Relaxed surfaces of LaB12 (Fm-3m)

Miller indices refer to the conventional cell with roughly a = 7.6 Å. A slab's termination, or an adsorbate's site, needn't be the most stable one. Unless it was free, the lattice is the bulk crystal's, which may come from another functional.

A (100) slab (72 B and 6 La atoms), relaxed in r2SCAN:
78
Lattice="5.3942 0 0 0 10.7885 0 0 0 25.8317" pbc="T T F"
B 3.283 2.11 8.031
B 2.091 3.269 8.021
B 3.643 3.677 7.957
B 3.644 7.102 7.987
B 2.081 7.508 8.043
B 3.266 8.665 7.988
B 1.712 1.695 8.242
B 1.709 9.095 8.17
La 5.373 0.001 9.037
La 0.003 5.396 9.009
B 4.521 2.76 9.143
B 2.669 4.541 9.135
B 2.665 6.225 9.134
B 4.51 8.069 9.144
B 2.814 0.822 9.16
B 0.801 2.762 9.16
B 0.793 8.063 9.152
B 2.815 9.929 9.164
B 1.747 1.753 10.31
B 1.743 9.037 10.329
B 3.586 1.845 10.43
B 1.813 3.593 10.431
B 3.609 3.643 10.429
B 3.613 7.134 10.405
B 1.811 7.207 10.409
B 3.562 8.928 10.445
B 0.858 0.89 11.553
B 4.457 0.909 11.622
B 0.92 4.498 11.629
B 4.508 4.493 11.636
B 0.921 6.3 11.622
B 4.518 6.282 11.608
B 0.853 9.898 11.561
B 4.442 9.862 11.654
B 1.764 0.015 12.872
B 3.526 0.018 12.881
B 0.034 1.801 12.887
La 2.691 2.698 12.896
B 0.013 3.563 12.895
B 1.823 5.415 12.913
B 3.581 5.417 12.901
B 0.009 7.202 12.9
La 2.686 8.085 12.904
B 0.035 8.96 12.885
B 4.449 0.922 14.142
B 4.488 9.904 14.133
B 0.842 0.852 14.236
B 0.931 4.46 14.163
B 4.523 4.516 14.176
B 0.859 6.248 14.241
B 4.471 6.319 14.175
B 0.902 9.867 14.169
B 3.609 3.604 15.336
B 3.591 9.002 15.306
B 3.585 1.812 15.359
B 1.814 3.579 15.371
B 3.585 7.207 15.376
B 1.8 8.996 15.375
B 1.749 1.742 15.464
B 1.737 7.145 15.477
B 2.773 0.79 16.62
B 0.793 2.749 16.631
B 4.511 2.744 16.646
B 2.749 4.504 16.645
B 2.75 6.181 16.624
B 0.762 8.17 16.622
B 4.474 8.195 16.641
B 2.798 9.895 16.641
La 5.374 5.382 16.773
La 5.39 10.78 16.779
B 1.678 7.099 17.51
B 1.706 1.688 17.556
B 2.093 3.265 17.745
B 3.253 7.486 17.745
B 2.068 8.678 17.731
B 3.276 2.085 17.754
B 3.652 3.644 17.873
B 3.624 9.037 17.931

A (311) slab (60 B and 5 La atoms), relaxed in r2SCAN:
65
Lattice="5.3942 0 0 -2.6971 8.9453 0 0 0 27.1405" pbc="T T F"
B 0 1.389 8.071
B 0 2.966 8.47
B 0 4.635 8.491
B 0.895 0.11 8.733
B 4.498 0.109 8.732
La 2.697 3.993 8.822
B -0.86 5.921 9.082
B 0.86 5.92 9.083
B -0.88 7.745 9.332
B 0.878 7.744 9.331
B 1.024 1.777 9.37
B 4.37 1.777 9.37
B -1.856 6.464 10.268
B 1.856 6.464 10.268
B 1.809 2.122 10.841
B 3.585 2.122 10.841
B -0.934 5.163 10.891
B 0.934 5.163 10.892
B 0 8.107 10.914
La 2.697 8.895 11.329
B 1.794 3.791 11.578
B 3.599 3.791 11.577
B 2.697 0.759 11.652
B -0.9 6.794 11.759
B 0.901 6.794 11.759
B 0.88 2.429 12.364
B 4.514 2.429 12.364
B 1.783 1.064 13.166
B 3.611 1.064 13.166
B 2.697 4.082 13.16
B -1.789 7.055 13.242
B 1.79 7.056 13.242
La 0 4.879 13.57
B 1.789 2.703 13.899
B 3.604 2.703 13.899
B 2.697 5.677 13.981
B -1.783 8.695 13.975
B 1.783 8.695 13.975
B -0.88 7.33 14.777
B 0.881 7.329 14.776
B 0.9 2.964 15.382
B 4.494 2.964 15.382
B 0 0.054 15.489
B -1.794 5.967 15.563
B 1.795 5.967 15.563
La 2.697 0.863 15.811
B 0 1.651 16.226
B -0.934 4.596 16.249
B 0.934 4.596 16.25
B -1.809 7.637 16.3
B 1.809 7.637 16.3
B 1.856 3.294 16.872
B 3.538 3.294 16.872
B 0.88 2.014 17.808
B 4.516 2.014 17.809
B -1.024 7.981 17.77
B 1.024 7.982 17.77
B -0.86 3.839 18.058
B 0.86 3.837 18.058
La 2.698 5.766 18.318
B 1.802 0.703 18.408
B 3.594 0.704 18.408
B 0 5.123 18.65
B 0 6.793 18.671
B 0 8.37 19.07

A (531) slab (96 B and 8 La atoms), relaxed in r2SCAN:
104
Lattice="9.3431 0 0 -1.5572 9.2124 0 0 0 25.9763" pbc="T T F"
B 2.411 8.709 8.042
B 0.881 8.972 8.32
La 4.517 2.327 8.398
B 4.655 6.545 8.366
B 1.489 7.309 8.386
B 7.625 6.989 8.612
B 3.144 7.292 8.599
B 6.08 7.387 8.615
B -0.153 7.57 8.651
B 7.744 1.151 9.033
B 6.53 4.24 9.028
B 5.091 5.024 9.022
B -0.306 2.193 9.269
B 1.258 2.795 9.269
B 7.27 2.799 9.487
B 6.795 5.819 9.562
B 6.197 8.832 9.602
B -0.171 9.04 9.572
B 3.184 9.034 9.578
La -0.027 4.958 9.653
B 6.239 0.608 9.948
B 9.233 0.572 9.921
B 3.109 0.471 10
B 2.471 3.59 9.997
B 2.106 6.731 10.058
B 4.083 4.31 10.302
B 0.539 7.514 10.466
B 3.124 2.045 10.787
B 6.214 2.137 10.818
B 2.539 5.227 10.834
B 2.156 8.281 10.945
B 0.033 2.127 10.983
La 4.651 7.097 11.039
B 4.669 2.866 11.223
B 1.544 2.862 11.323
B 7.804 2.946 11.263
B 7.293 5.965 11.272
B 6.727 8.992 11.325
B 6.739 0.623 11.716
B -0.489 6.792 11.716
B 8.303 1.386 12.141
B 1.512 4.498 12.115
B 4.647 4.477 12.054
B 7.786 4.469 12.107
B 7.268 7.556 12.144
La 1.587 0.24 12.374
B 3.633 2.168 12.545
B 3.092 5.289 12.547
B 6.196 5.256 12.515
B 0.014 5.267 12.55
B 2.605 8.332 12.601
B 4.156 9.127 12.943
B 2.073 2.981 13.034
B 4.153 0.727 13.431
B 3.624 3.776 13.375
B 3.137 6.819 13.429
B 6.215 6.84 13.426
B 0.032 6.852 13.461
La 6.199 2.655 13.603
B 8.826 1.51 13.835
B 8.304 4.552 13.832
B 1.582 7.631 13.922
B 4.716 7.609 13.861
B 7.786 7.639 13.87
B 1.047 2.273 14.26
B 6.718 5.316 14.26
B 6.241 0.034 14.654
B -0.498 3.115 14.651
B 8.279 6.143 14.704
B 7.767 9.161 14.714
B 3.117 0.029 14.753
La 1.578 5.011 14.937
B 7.752 0.769 14.993
B 4.073 3.827 15.032
B 3.69 6.881 15.142
B 1.572 0.758 15.158
B 4.662 0.85 15.19
B 5.69 4.594 15.51
B 2.146 7.798 15.674
B 4.123 5.376 15.918
B 1.547 2.288 16.028
B 4.677 2.424 15.976
B 3.758 8.518 15.979
B 7.896 2.323 16.055
La 6.256 7.15 16.323
B 3.045 3.073 16.398
B 6.4 3.068 16.404
B 0.032 3.275 16.374
B -0.566 6.289 16.415
B 0.516 0.097 16.489
B 6.528 0.1 16.708
B 8.092 0.702 16.707
B 0.042 1.744 16.943
B -0.301 7.868 16.948
B 1.138 7.083 16.954
B 6.382 4.538 17.325
B 0.149 4.721 17.361
B 3.084 4.816 17.377
B 7.947 5.119 17.364
La 3.269 0.568 17.579
B 4.74 4.799 17.591
B 1.574 5.563 17.61
B 5.348 3.135 17.657
B 3.817 3.399 17.934

A (110) slab (96 B and 8 La atoms), relaxed in r2SCAN:
104
Lattice="5.3942 0 0 0 15.2572 0 0 0 26.4285" pbc="T T F"
La 0.071 7.629 7.687
B 4.635 3.577 8.369
B 4.635 11.68 8.369
B 4.267 2.078 8.594
B 2.877 7.629 8.631
B 4.267 13.179 8.594
B 4.612 5.211 8.79
B 4.612 10.047 8.79
B 0.457 2.574 9.019
B 0.457 12.683 9.019
B 1.993 0 9.159
B 0.758 5.527 9.16
B 0.758 9.731 9.16
B 3.468 0.906 9.427
B 3.468 14.352 9.427
B 3.665 6.395 9.594
B 1.911 6.574 9.584
B 1.911 8.683 9.584
B 3.665 8.862 9.594
B 1.443 1.423 9.688
B 1.443 13.834 9.688
B 0.15 4.091 9.78
B 0.15 11.167 9.78
La 2.765 3.819 10.348
La 2.765 11.438 10.348
B 0.763 0 10.503
B 4.394 0 10.603
B 0.875 7.629 10.563
B 4.539 7.629 10.568
B 1.732 1.339 11.448
B 3.512 1.331 11.36
B 3.628 6.331 11.431
B 3.628 8.926 11.431
B 1.732 13.918 11.448
B 3.512 13.926 11.36
B 0.055 3.854 11.476
B 1.851 6.364 11.493
B 1.851 8.894 11.493
B 0.055 11.404 11.476
B 2.62 0 12.25
B 4.435 2.565 12.251
B 4.498 5.093 12.298
B 4.498 10.164 12.298
B 4.435 12.692 12.251
B 0.862 2.536 12.351
B 0.928 5.124 12.378
B 2.772 7.629 12.392
B 0.928 10.133 12.378
B 0.862 12.721 12.351
La 5.341 0 13.205
B 1.822 3.81 13.223
B 3.572 3.819 13.206
La 0.053 7.629 13.224
B 1.822 11.447 13.223
B 3.572 11.438 13.206
B 2.622 0 14.036
B 0.896 2.536 14.13
B 4.466 2.505 14.05
B 4.532 5.092 14.077
B 4.532 10.165 14.077
B 0.896 12.722 14.13
B 4.466 12.752 14.05
B 0.959 5.063 14.178
B 2.775 7.629 14.178
B 0.959 10.194 14.178
B 3.544 1.265 14.936
B 3.544 13.992 14.936
B 1.767 1.297 14.998
B 5.339 3.775 14.953
B 3.662 6.29 14.98
B 3.662 8.967 14.98
B 5.339 11.482 14.953
B 1.767 13.96 14.998
B 1.882 6.297 15.069
B 1.882 8.96 15.069
B 1 7.629 15.825
B 0.855 0 15.86
B 4.52 0 15.865
B 4.631 7.629 15.925
La 2.629 3.809 16.08
La 2.629 11.448 16.08
B 5.244 3.538 16.648
B 5.244 11.719 16.648
B 3.951 6.206 16.74
B 3.951 9.052 16.74
B 3.483 1.055 16.844
B 1.73 1.233 16.834
B 1.73 14.024 16.834
B 3.483 14.202 16.844
B 1.926 6.723 17.002
B 1.926 8.534 17.002
B 4.636 2.102 17.269
B 3.401 7.629 17.27
B 4.636 13.155 17.269
B 4.937 5.055 17.41
B 4.937 10.203 17.41
B 0.782 2.418 17.638
B 0.782 12.839 17.638
B 2.517 0 17.798
B 1.128 5.55 17.834
B 1.128 9.707 17.834
B 0.759 4.051 18.059
B 0.759 11.206 18.059
La 5.323 0 18.742

A (511) slab (84 B and 7 La atoms), relaxed in r2SCAN with the first 33 atoms held:
91
Lattice="5.3942 0 0 -2.6971 14.0146 0 0 0 25.9403" pbc="T T F"
B 0.906 0.183 11.25
B 4.488 0.183 11.25
B 2.697 9.53 11.261
La 0 10.381 11.502
B 2.697 11.233 11.743
B 1.791 6.565 11.755
B 3.603 6.565 11.755
B 0.906 3.629 12.224
B 4.488 3.629 12.224
B 1.791 8.309 12.248
B 3.603 8.309 12.248
B -0.885 12.976 12.236
B 0.885 12.976 12.236
B 0 0.706 12.729
B -0.906 5.373 12.718
B 0.906 5.373 12.718
La 2.697 1.557 12.97
B 0 2.408 13.211
B -1.791 11.756 13.223
B 1.791 11.756 13.223
B 1.812 4.152 13.704
B 3.582 4.152 13.704
B -0.906 8.82 13.692
B 0.906 8.82 13.692
B -1.791 13.5 13.716
B 1.791 13.5 13.716
B 0 5.896 14.197
B -0.906 10.564 14.186
B 0.906 10.564 14.186
La 2.697 6.748 14.438
B 0.906 2.932 14.691
B 4.488 2.932 14.691
B 0 7.599 14.679
B 3.153 2.157 8.08
B -1.971 10.983 8.191
B 1.838 11.121 8.223
B 3.45 3.653 8.34
B 1.931 3.303 8.511
La 2.625 13.965 8.467
B -0.883 9.99 8.769
B -0.087 13.159 8.805
B 2.683 0.768 8.85
B 0.751 10.12 8.881
B -0.991 11.879 9.311
B 0.912 11.971 9.324
B 0.743 2.565 9.371
B 4.451 2.597 9.377
B 3.732 7.144 9.526
B 2.206 7.572 9.5
B 3.477 8.844 9.703
B 2.732 4.326 9.826
B 1.722 9.09 9.837
La 0.01 5.175 9.857
B 1.726 1.341 10.254
B 3.589 1.355 10.305
B 2.66 6.005 10.297
B 1.781 3.103 10.791
B -0.785 7.766 10.829
B 0.92 7.76 10.795
B -1.807 12.447 10.79
B 1.807 12.469 10.785
B 3.59 3.1 10.86
B 0.967 4.746 15.133
B 1.865 9.376 15.128
B -0.942 14.005 15.13
B -0.809 4.656 15.18
B -1.805 9.383 15.166
B 0.921 13.998 15.164
B -0.081 11.081 15.614
B 1.758 1.762 15.685
B 3.666 1.783 15.668
B -1.096 8.012 16.092
B -0.068 12.783 16.055
B 0.647 8.17 16.294
La 2.653 11.913 16.372
B 1 9.853 16.499
B 0.821 0.561 16.589
B 4.526 0.564 16.601
B 3.767 5.23 16.6
B 1.936 5.408 16.597
B -0.645 9.496 16.736
B 3.303 6.771 17.003
B 2.753 2.482 17.057
B 2.746 4.078 17.138
B 1.699 7.111 17.082
B 2.32 1.042 17.542
La 0.072 3.216 17.456
B 0.08 10.689 17.553
B -0.914 13.538 17.62
B 0.77 13.67 17.576
B 0.007 12.269 17.929

A (311) slab (60 B and 5 La atoms), relaxed in r2SCAN with the first 21 atoms held:
65
Lattice="5.3942 0 0 -2.6971 8.9453 0 0 0 26.3861" pbc="T T F"
La 0 0 11.27
B 2.697 0.8 11.647
B 1.791 3.806 11.647
B 3.603 3.806 11.647
B -0.906 6.779 11.666
B 0.906 6.779 11.666
B 0.885 2.44 12.42
B 4.51 2.44 12.42
B 1.791 1.073 13.193
B 3.603 1.073 13.193
B 2.697 4.079 13.193
B -1.791 7.046 13.175
B 1.791 7.046 13.175
La 0 4.879 13.57
B 2.697 5.68 13.948
B -1.791 8.685 13.948
B 1.791 8.685 13.948
B 1.791 2.713 13.966
B 3.603 2.713 13.966
B -0.885 7.319 14.72
B 0.885 7.319 14.72
B 3.427 1.138 8.12
B 1.836 1.26 8.185
B 4.507 0.048 8.523
B 0.741 0.177 8.66
B 1.026 6.079 8.734
La 2.622 3.968 8.845
B -0.483 6.545 8.788
B -0.126 3.237 9.041
B 0.791 7.714 9.258
B 4.418 1.849 9.35
B 0.887 1.971 9.378
B -0.103 4.897 9.391
B -0.967 7.951 9.467
B -1.763 6.423 10.118
B 1.914 6.435 10.142
B 1.799 2.181 10.902
B 3.586 2.169 10.896
B -0.914 5.112 10.943
B 0.927 5.115 10.892
B 0.012 8.166 10.939
B -0.874 2.913 15.385
B 0.038 0.041 15.483
B 0.91 3.007 15.457
B -1.749 5.902 15.484
B 1.873 6.052 15.688
La 2.732 0.824 15.81
B -0.855 4.545 16.142
B 0.063 1.616 16.253
B -1.883 7.519 16.282
B 1.754 7.744 16.288
B 0.964 4.615 16.484
B 3.636 3.248 16.871
B 1.948 3.241 16.957
B 1.122 1.867 17.785
B -0.938 7.825 17.758
B 0.807 8.094 17.778
B -0.606 2.112 17.928
B -0.696 3.973 17.863
B 0.924 3.568 18.315
La 2.778 5.812 18.336
B 2.182 0.417 18.378
B 3.67 1.022 18.534
B 0.104 6.736 18.456
B 0.217 5.046 18.653

A (511) slab (84 B and 7 La atoms), relaxed in r2SCAN:
91
Lattice="5.3942 0 0 -2.6971 14.0146 0 0 0 25.9403" pbc="T T F"
B 3.794 1.673 7.897
B 2.339 2.226 7.852
B 0.032 11.487 8.183
La 2.646 13.423 8.298
B 2.009 3.547 8.618
B -0.075 13.081 8.559
B -0.351 2.134 8.727
B 2.506 0.735 8.859
B 3.701 3.08 9.002
B 0.903 10.21 8.968
B 1.21 2.011 9.133
B -0.778 10.296 9.076
B 3.181 7.649 9.486
B 1.653 7.161 9.603
B -0.905 11.993 9.59
B 0.89 11.991 9.594
B 1.896 8.951 9.667
B 2.797 4.344 9.802
La 0.027 5.215 9.82
B -1.766 9.182 9.808
B 3.786 1.297 10.115
B 2.815 6.048 10.242
B 2.013 1.315 10.459
B 1.667 3.084 10.623
B 3.428 2.949 10.789
B -0.95 7.834 10.793
B 0.737 7.839 10.821
B 1.822 12.419 10.894
B -1.798 12.493 10.932
B 4.696 0.137 11.168
B 2.705 9.583 11.326
B 1.062 0.176 11.413
B 1.736 6.555 11.574
La 0.039 10.391 11.627
B 3.601 6.573 11.727
B 2.691 11.235 11.893
B 0.752 3.633 12.041
B 4.385 3.558 12.163
B 1.776 8.337 12.214
B 3.562 8.299 12.273
B -0.767 12.988 12.378
B 1.004 13.037 12.39
B 0.844 5.36 12.54
B -0.97 5.347 12.641
B -0.017 0.707 12.774
La 2.697 1.557 12.97
B 0.017 2.407 13.167
B -1.727 11.782 13.299
B 1.853 11.769 13.401
B 1.693 4.092 13.55
B 3.465 4.141 13.562
B -0.864 8.83 13.668
B 0.921 8.792 13.726
B -1.688 13.571 13.777
B 1.945 13.496 13.899
B 0.006 5.894 14.047
B -0.904 10.556 14.213
La 2.658 6.738 14.313
B 0.962 10.573 14.366
B 4.333 2.938 14.527
B -0.008 7.546 14.614
B 0.699 2.978 14.772
B 4.495 4.636 15.009
B 0.875 4.71 15.046
B -1.747 9.295 15.147
B 1.96 9.29 15.12
B 1.966 0.165 15.151
B 3.727 0.03 15.317
B 3.381 1.8 15.481
B -0.118 11.081 15.698
B 1.608 1.818 15.825
B -0.932 7.947 16.132
La 2.67 11.914 16.12
B -0.1 12.785 16.138
B 1.807 5.138 16.346
B 0.801 8.178 16.274
B 1.045 9.968 16.338
B 3.602 5.136 16.35
B -0.484 9.48 16.454
B 4.185 1.104 16.808
B 1.694 0.035 16.939
B 3.475 6.833 16.864
B 1.794 6.919 16.972
B 2.888 2.379 17.082
B 0.351 0.98 17.213
B 0.688 13.582 17.323
B 2.772 4.048 17.381
La 0.051 3.706 17.642
B 2.665 5.642 17.757
B 1.6 1.441 18.044
B 3.055 0.888 18.088

A (331) slab (72 B and 6 La atoms), relaxed in r2SCAN:
78
Lattice="5.3942 0 0 2.6971 11.7564 0 0 0 26.1407" pbc="T T F"
B 6.531 5.796 8.156
B 6.181 4.279 8.258
B 7.164 9.049 8.538
La 2.89 11.71 8.539
B 3.314 8.406 8.615
B 4.896 5.439 8.659
B 1.923 7.122 8.796
B 0.793 2.7 8.954
B 3.795 6.765 9.033
B 6.211 10.376 8.957
B 4.648 2.45 9.356
B 2.727 0.027 9.531
B 5.239 4.029 9.703
B 4.571 8.118 9.672
B 6.273 8.144 9.71
B 1.78 1.581 9.983
B 3.534 1.557 10.122
La 2.643 4.391 10.24
B 3.592 9.471 10.243
B 7.254 9.578 10.275
B 4.447 10.892 10.738
B 1.81 7.023 10.766
B 6.338 10.973 10.763
B 3.6 7.024 10.852
B 0.886 0.627 11.257
B 4.553 0.652 11.303
B 5.325 4.564 11.352
B 2.676 8.449 11.452
B 1.847 2.09 11.781
B 3.632 2.085 11.89
B 6.312 5.979 11.868
B 4.487 6.026 11.971
La 5.396 8.673 12.257
B 0.931 3.516 12.4
B 4.497 3.492 12.506
B 4.485 11.337 12.474
B 6.31 11.333 12.511
B 2.703 1.037 13.015
B 3.57 4.948 13.082
B 1.825 4.952 13.058
B 2.691 8.863 13.126
B 6.292 6.408 13.635
B 7.176 10.324 13.63
B 4.463 6.385 13.741
B 3.606 10.32 13.667
La 5.392 1.227 13.883
B 0.907 3.874 14.169
B 4.477 3.921 14.272
B 7.156 7.815 14.251
B 3.547 7.81 14.36
B 2.718 1.451 14.688
B 5.463 5.336 14.789
B 6.236 9.248 14.837
B 4.508 9.274 14.884
B 1.794 2.877 15.289
B 3.584 2.877 15.374
B 7.147 10.683 15.378
B 3.645 10.764 15.402
B 3.534 0.322 15.865
B 1.802 0.429 15.898
La 2.752 5.509 15.901
B 7.255 8.343 16.019
B 3.615 8.319 16.158
B 4.516 1.756 16.43
B 5.55 5.871 16.438
B 0.823 1.782 16.469
B 2.667 9.873 16.61
B 6.14 7.45 16.784
B 1.599 3.135 17.108
B 4.601 7.2 17.186
B 7.275 11.28 17.183
B 3.471 2.778 17.344
B 2.08 1.494 17.525
B 5.892 4.461 17.482
B 3.625 0.851 17.602
La 5.202 9.946 17.602
B 4.607 5.621 17.883
B 4.258 4.104 17.984
